Relaxed surfaces of La2YIr (Pnma)

Miller indices refer to the conventional cell with roughly a = 7.4 Å, b = 10.1 Å, c = 6.4 Å. A slab's termination, or an adsorbate's site, needn't be the most stable one. Unless it was free, the lattice is the bulk crystal's, which may come from another functional.

A (010) slab (4 Ir, 8 La and 4 Y atoms), relaxed in RPBE:
16
Lattice="6.5556 0 0 0 7.436 0 0 0 24.4928" pbc="T T F"
La 4.397 2.593 7.906
La 5.436 6.311 7.906
Ir 6.104 0.943 9.668
Y 1.05 3.439 9.666
Ir 3.73 4.661 9.668
Y 2.228 7.157 9.666
La 4.442 2.401 11.555
La 5.392 6.119 11.555
La 1.164 1.317 12.937
La 2.114 5.035 12.937
Y 4.328 0.279 14.827
Ir 2.826 2.775 14.825
Y 5.506 3.997 14.827
Ir 0.452 6.493 14.825
La 1.119 1.125 16.587
La 2.158 4.843 16.587

A (010) slab with H added as an adsorbate (1 H, 4 Ir, 8 La and 4 Y atoms), relaxed in RPBE with the first 10 atoms held:
17
Lattice="6.5556 0 0 0 7.436 0 0 0 24.4928" pbc="T T F"
La 4.397 2.593 6.656
La 5.436 6.311 6.656
Ir 6.104 0.943 8.418
Y 1.05 3.439 8.416
Ir 3.73 4.661 8.418
Y 2.228 7.157 8.416
La 4.442 2.401 10.305
La 5.392 6.119 10.305
La 1.164 1.317 11.687
La 2.114 5.035 11.687
Y 4.338 0.297 13.542
Ir 2.865 2.807 13.536
Ir 0.434 6.507 13.534
Y 5.536 3.967 13.69
La 1.094 1.257 15.312
La 2.035 4.87 15.346
H 0.068 3.504 15.634

A (010) slab with H added as an adsorbate (1 H, 4 Ir, 8 La and 4 Y atoms), relaxed in RPBE with the first 10 atoms held:
17
Lattice="6.5556 0 0 0 7.436 0 0 0 24.4928" pbc="T T F"
La 4.397 2.593 6.656
La 5.436 6.311 6.656
Ir 6.104 0.943 8.418
Y 1.05 3.439 8.416
Ir 3.73 4.661 8.418
Y 2.228 7.157 8.416
La 4.442 2.401 10.305
La 5.392 6.119 10.305
La 1.164 1.317 11.687
La 2.114 5.035 11.687
Ir 2.963 2.778 13.51
Y 4.323 0.192 13.614
Y 5.535 4.172 13.651
Ir 0.966 6.63 13.655
H 4.482 5.734 14.865
La 1.188 1.255 15.356
La 2.401 4.852 15.371

A (010) slab with H added as an adsorbate (1 H, 4 Ir, 8 La and 4 Y atoms), relaxed in RPBE with the first 10 atoms held:
17
Lattice="6.5556 0 0 0 7.436 0 0 0 24.4928" pbc="T T F"
La 4.397 2.593 6.656
La 5.436 6.311 6.656
Ir 6.104 0.943 8.418
Y 1.05 3.439 8.416
Ir 3.73 4.661 8.418
Y 2.228 7.157 8.416
La 4.442 2.401 10.305
La 5.392 6.119 10.305
La 1.164 1.317 11.687
La 2.114 5.035 11.687
Ir 0.359 6.495 13.478
Y 4.25 0.217 13.574
Y 5.463 3.985 13.58
Ir 2.781 2.728 13.813
H 3.574 1.921 15.126
La 0.967 1.048 15.373
La 2.051 4.852 15.35

A (010) slab with OH added as an adsorbate (1 H, 4 Ir, 8 La, 1 O and 4 Y atoms), relaxed in RPBE with the first 10 atoms held:
18
Lattice="6.5556 0 0 0 7.436 0 0 0 24.4928" pbc="T T F"
La 4.397 2.593 6.656
La 5.436 6.311 6.656
Ir 6.104 0.943 8.418
Y 1.05 3.439 8.416
Ir 3.73 4.661 8.418
Y 2.228 7.157 8.416
La 4.442 2.401 10.305
La 5.392 6.119 10.305
La 1.164 1.317 11.687
La 2.114 5.035 11.687
Y 4.344 0.29 13.521
Ir 0.443 6.505 13.508
Ir 2.893 2.812 13.55
Y 5.544 3.973 13.719
La 1.164 1.217 15.319
La 2.045 4.892 15.353
O 0.025 3.44 15.831
H 5.925 3.59 16.537

A (010) slab with OH added as an adsorbate (1 H, 4 Ir, 8 La, 1 O and 4 Y atoms), relaxed in RPBE with the first 10 atoms held:
18
Lattice="6.5556 0 0 0 7.436 0 0 0 24.4928" pbc="T T F"
La 4.397 2.593 6.656
La 5.436 6.311 6.656
Ir 6.104 0.943 8.418
Y 1.05 3.439 8.416
Ir 3.73 4.661 8.418
Y 2.228 7.157 8.416
La 4.442 2.401 10.305
La 5.392 6.119 10.305
La 1.164 1.317 11.687
La 2.114 5.035 11.687
Ir 2.907 2.773 13.506
Y 5.53 3.995 13.492
Y 4.428 0.314 13.564
Ir 0.445 6.434 13.588
La 1.226 1.214 15.377
La 2.19 4.808 15.412
O 1.168 3.166 16.855
H 0.484 3.36 17.518

A (010) slab with CO added as an adsorbate (1 C, 4 Ir, 8 La, 1 O and 4 Y atoms), relaxed in RPBE with the first 8 atoms held:
18
Lattice="6.5556 0 0 0 7.436 0 0 0 24.4928" pbc="T T F"
La 4.397 2.593 6.656
La 5.436 6.311 6.656
Ir 6.104 0.943 8.418
Y 1.05 3.439 8.416
Ir 3.73 4.661 8.418
Y 2.228 7.157 8.416
La 4.442 2.401 10.305
La 5.392 6.119 10.305
La 2.168 5.053 11.511
La 0.948 1.472 12.063
Ir 3.34 2.952 12.968
Ir 1.038 6.505 13.573
Y 3.816 0.206 13.832
Y 5.622 4.425 13.852
La 2.597 4.507 15.282
C 4.47 6.104 15.311
La 6.554 7.211 15.977
O 5.177 5.124 16.053

A (010) slab with CO added as an adsorbate (1 C, 4 Ir, 8 La, 1 O and 4 Y atoms), relaxed in RPBE with the first 8 atoms held:
18
Lattice="6.5556 0 0 0 7.436 0 0 0 24.4928" pbc="T T F"
La 4.397 2.593 6.656
La 5.436 6.311 6.656
Ir 6.104 0.943 8.418
Y 1.05 3.439 8.416
Ir 3.73 4.661 8.418
Y 2.228 7.157 8.416
La 4.442 2.401 10.305
La 5.392 6.119 10.305
La 1.127 1.358 11.619
La 2.104 5.083 11.709
Ir 0.256 6.601 13.257
Ir 2.839 2.833 13.371
Y 4.298 0.407 13.51
Y 5.453 4.026 13.829
La 1.082 1.31 15.346
La 1.853 4.853 15.421
C 6.419 3.432 15.754
O 0.742 3.212 16.78

A (010) slab (4 Ir, 8 La and 4 Y atoms), relaxed in RPBE with the first 8 atoms held:
16
Lattice="6.5556 0 0 0 7.436 0 0 0 24.4928" pbc="T T F"
La 4.397 2.593 6.656
La 5.436 6.311 6.656
Ir 6.104 0.943 8.418
Y 1.05 3.439 8.416
Ir 3.73 4.661 8.418
Y 2.228 7.157 8.416
La 4.442 2.401 10.305
La 5.392 6.119 10.305
La 1.168 1.334 11.679
La 2.113 5.058 11.675
Ir 2.853 2.786 13.548
Y 4.347 0.284 13.567
Y 5.526 4.008 13.571
Ir 0.476 6.504 13.576
La 1.153 1.139 15.329
La 2.187 4.846 15.324
